Relaxed structures: Ca2NbN3

In Ca2NbN3, a fraction x of the Ca atoms was replaced by Mg. Every composition used one cell of 12 atoms with 4 of these sites, and the atoms and the lattice relaxed.

Ca2NbN3 (C2/c), relaxed in PBEsol (VASP):
{"group": "C2/c", "cell": {"a": 10.269, "b": 6.693, "c": 5.906, "beta": 116.81}, "sites": [["Ca", "8f", 0.1671, 0.0838, 0.0795], ["N", "4e", 0, 0.1324, 0.25], ["N", "8f", 0.1419, 0.438, 0.0633], ["Nb", "4e", 0, 0.4199, 0.25]]}

Ca2NbN3 (C2/c), relaxed in TPSS (VASP):
{"group": "C2/c", "cell": {"a": 10.377, "b": 6.754, "c": 5.967, "beta": 116.88}, "sites": [["Ca", "8f", 0.1672, 0.0839, 0.0799], ["N", "4e", 0, 0.1331, 0.25], ["N", "8f", 0.1418, 0.4382, 0.0623], ["Nb", "4e", 0, 0.4198, 0.25]]}

Ca2NbN3 (C2/c), relaxed in MS1 (VASP):
{"group": "C2/c", "cell": {"a": 10.406, "b": 6.767, "c": 5.969, "beta": 116.91}, "sites": [["Ca", "8f", 0.1676, 0.084, 0.0808], ["N", "4e", 0, 0.1356, 0.25], ["N", "8f", 0.1408, 0.439, 0.0593], ["Nb", "4e", 0, 0.42, 0.25]]}

Ca2NbN3 (C2/c), relaxed in optB88-vdW (SIESTA):
{"group": "C2/c", "cell": {"a": 10.383, "b": 6.753, "c": 5.983, "beta": 117.03}, "sites": [["Ca", "8f", 0.167, 0.0837, 0.0796], ["N", "4e", 0, 0.131, 0.25], ["N", "8f", 0.1425, 0.4375, 0.0631], ["Nb", "4e", 0, 0.4197, 0.25]]}

Ca3MgNb2N6 (P1), relaxed in PBEsol (VASP):
12
Lattice="5.088 -3.2208 -0.0381 5.1317 3.2896 -0.045 -2.722 -0.024 5.242" pbc="T T T"
N 6.42 0.443 0.228
Ca 1.478 -0.499 0.421
Nb 4.427 0.549 1.32
N 4.544 2.478 1.441
Ca 7.37 -0.506 2.146
N 2.541 0.436 2.194
N 5.1 -0.504 2.83
Mg 0.009 0.57 3.07
N 3.075 -2.41 3.884
Nb 2.954 -0.498 3.904
Ca 5.989 0.536 4.745
N 1.08 -0.326 4.769

Ca3MgNb2N6 (P1), relaxed in TPSS (VASP):
12
Lattice="5.1672 -3.238 -0.0639 5.2136 3.3101 -0.0607 -2.7857 -0.0166 5.3015" pbc="T T T"
N 6.531 0.45 0.185
Ca 1.495 -0.499 0.429
Nb 4.489 0.552 1.332
N 4.621 2.495 1.458
Ca 7.484 -0.503 2.129
N 2.599 0.439 2.201
N 5.2 -0.514 2.814
Mg -0.037 0.586 3.109
N 3.105 -2.411 3.905
Nb 2.951 -0.487 3.941
N 1.075 -0.314 4.804
Ca 6.057 0.539 4.754

Ca3MgNb2N6 (P1), relaxed in MS1 (VASP):
12
Lattice="5.4428 -3.1631 -0.2597 5.5052 3.2554 -0.2533 -3.1346 -0.0182 5.4206" pbc="T T T"
N 7.065 0.476 -0.223
Ca 1.429 -0.501 0.476
Nb 4.563 0.518 1.253
N 4.818 2.446 1.354
Ca 7.817 -0.453 1.803
N 2.785 0.402 2.114
N 5.552 -0.565 2.462
Mg -0.315 0.604 3.207
N 3.121 -2.329 3.83
Nb 2.842 -0.428 3.928
Ca 6.197 0.523 4.472
N 1.006 -0.245 4.77

Ca3MgNb2N6 (P1), relaxed in optB88-vdW (SIESTA):
12
Lattice="5.1887 -3.2413 -0.0827 5.231 3.3065 -0.0752 -2.8128 -0.0111 5.3218" pbc="T T T"
N 6.57 0.452 0.162
Ca 1.493 -0.503 0.425
Nb 4.491 0.549 1.328
N 4.63 2.505 1.438
Ca 7.505 -0.501 2.106
N 2.599 0.442 2.196
N 5.231 -0.515 2.801
Mg -0.044 0.587 3.112
N 3.105 -2.418 3.904
Nb 2.936 -0.484 3.951
Ca 6.064 0.534 4.746
N 1.062 -0.321 4.815

CaMgNbN3 (C2), relaxed in PBEsol (VASP):
{"group": "C2", "cell": {"a": 9.943, "b": 6.441, "c": 5.821, "beta": 117.4}, "sites": [["Ca", "4c", 0.1662, 0.9185, 0.3262], ["Mg", "4c", 0.165, 0.0835, 0.8344], ["N", "2a", 0, 0.1208, 0], ["N", "2b", 0, 0.8843, 0.5], ["N", "4c", 0.1442, 0.5632, 0.3151], ["N", "4c", 0.1504, 0.4329, 0.8236], ["Nb", "2a", 0, 0.4159, 0], ["Nb", "2b", 0, 0.5828, 0.5]]}

CaMgNbN3 (C2), relaxed in TPSS (VASP):
{"group": "C2", "cell": {"a": 10.045, "b": 6.489, "c": 5.874, "beta": 117.53}, "sites": [["Ca", "4c", 0.1662, 0.9184, 0.3264], ["Mg", "4c", 0.165, 0.0838, 0.8351], ["N", "2a", 0, 0.1213, 0], ["N", "2b", 0, 0.8841, 0.5], ["N", "4c", 0.1439, 0.563, 0.3147], ["N", "4c", 0.1508, 0.4327, 0.8239], ["Nb", "2a", 0, 0.4158, 0], ["Nb", "2b", 0, 0.5829, 0.5]]}

CaMgNbN3 (C2), relaxed in MS1 (VASP):
{"group": "C2", "cell": {"a": 10.054, "b": 6.49, "c": 5.866, "beta": 117.66}, "sites": [["Ca", "4c", 0.1661, 0.9179, 0.3268], ["Mg", "4c", 0.165, 0.0849, 0.8374], ["N", "2a", 0, 0.1233, 0], ["N", "2b", 0, 0.882, 0.5], ["N", "4c", 0.1427, 0.5622, 0.3129], ["N", "4c", 0.1505, 0.433, 0.823], ["Nb", "2a", 0, 0.4161, 0], ["Nb", "2b", 0, 0.5827, 0.5]]}

CaMgNbN3 (C2), relaxed in optB88-vdW (SIESTA):
{"group": "C2", "cell": {"a": 10.083, "b": 6.505, "c": 5.892, "beta": 117.75}, "sites": [["Ca", "4c", 0.1662, 0.9181, 0.3264], ["Mg", "4c", 0.1647, 0.0837, 0.8338], ["N", "2a", 0, 0.1202, 0], ["N", "2b", 0, 0.8859, 0.5], ["N", "4c", 0.1442, 0.5636, 0.3154], ["N", "4c", 0.151, 0.4321, 0.8239], ["Nb", "2a", 0, 0.4158, 0], ["Nb", "2b", 0, 0.583, 0.5]]}

CaMg3Nb2N6 (P1), relaxed in PBEsol (VASP):
12
Lattice="4.829 -3.0896 -0.039 4.8838 3.1744 -0.0847 -2.6098 -0.0584 5.1335" pbc="T T T"
N 6.149 0.374 0.34
Ca 1.401 -0.476 0.358
Nb 4.242 0.561 1.236
N 4.189 2.49 1.217
Mg 7.005 -0.475 2.054
N 2.28 0.512 2.237
N 4.851 -0.423 2.888
Mg 0.104 0.509 2.943
N 2.806 -2.441 3.67
Nb 2.907 -0.541 3.776
Mg 5.717 0.502 4.605
N 0.967 -0.436 4.735

CaMg3Nb2N6 (P1), relaxed in TPSS (VASP):
12
Lattice="4.8816 -3.1084 -0.0493 4.936 3.1921 -0.0946 -2.6482 -0.0576 5.172" pbc="T T T"
N 6.212 0.37 0.337
Ca 1.417 -0.478 0.358
Nb 4.292 0.563 1.232
N 4.231 2.505 1.216
Mg 7.084 -0.48 2.051
N 2.294 0.522 2.254
N 4.894 -0.427 2.902
Mg 0.101 0.514 2.962
N 2.823 -2.453 3.681
Nb 2.932 -0.545 3.792
Mg 5.773 0.504 4.62
N 0.963 -0.44 4.764

CaMg3Nb2N6 (P1), relaxed in MS1 (VASP):
12
Lattice="4.908 -3.0922 -0.0722 4.9663 3.1808 -0.1175 -2.6879 -0.0587 5.159" pbc="T T T"
N 6.22 0.365 0.323
Ca 1.423 -0.466 0.358
Nb 4.342 0.552 1.177
N 4.24 2.484 1.178
Mg 7.144 -0.482 1.996
N 2.265 0.532 2.271
N 4.883 -0.426 2.877
Mg 0.099 0.506 2.956
N 2.798 -2.429 3.637
Nb 2.965 -0.534 3.735
Mg 5.813 0.521 4.551
N 0.927 -0.444 4.757

CaMg3Nb2N6 (P1), relaxed in optB88-vdW (SIESTA):
12
Lattice="4.9162 -3.1217 -0.0619 4.9687 3.2019 -0.1053 -2.6785 -0.0551 5.1852" pbc="T T T"
N 6.243 0.377 0.328
Ca 1.427 -0.482 0.359
Nb 4.325 0.561 1.211
N 4.256 2.516 1.202
Mg 7.134 -0.487 2.037
N 2.296 0.524 2.254
N 4.912 -0.433 2.899
Mg 0.097 0.512 2.968
N 2.831 -2.465 3.685
Nb 2.961 -0.544 3.78
Mg 5.81 0.517 4.613
N 0.947 -0.446 4.771

Mg2NbN3 (C2/c), relaxed in TPSS (VASP):
{"group": "C2/c", "cell": {"a": 9.526, "b": 6.171, "c": 5.723, "beta": 117.81}, "sites": [["Mg", "8f", 0.1649, 0.0805, 0.077], ["N", "4e", 0, 0.0991, 0.25], ["N", "8f", 0.1566, 0.4303, 0.0741], ["Nb", "4e", 0, 0.411, 0.25]]}

Mg2NbN3 (C2/c), relaxed in MS1 (VASP):
{"group": "C2/c", "cell": {"a": 9.493, "b": 6.152, "c": 5.698, "beta": 117.9}, "sites": [["Mg", "8f", 0.1648, 0.0808, 0.0775], ["N", "4e", 0, 0.0999, 0.25], ["N", "8f", 0.1565, 0.4304, 0.0732], ["Nb", "4e", 0, 0.4108, 0.25]]}

Mg2NbN3 (C2/c), relaxed in optB88-vdW (SIESTA):
{"group": "C2/c", "cell": {"a": 9.592, "b": 6.207, "c": 5.748, "beta": 118.03}, "sites": [["Mg", "8f", 0.165, 0.081, 0.0771], ["N", "4e", 0, 0.099, 0.25], ["N", "8f", 0.1564, 0.43, 0.0743], ["Nb", "4e", 0, 0.411, 0.25]]}
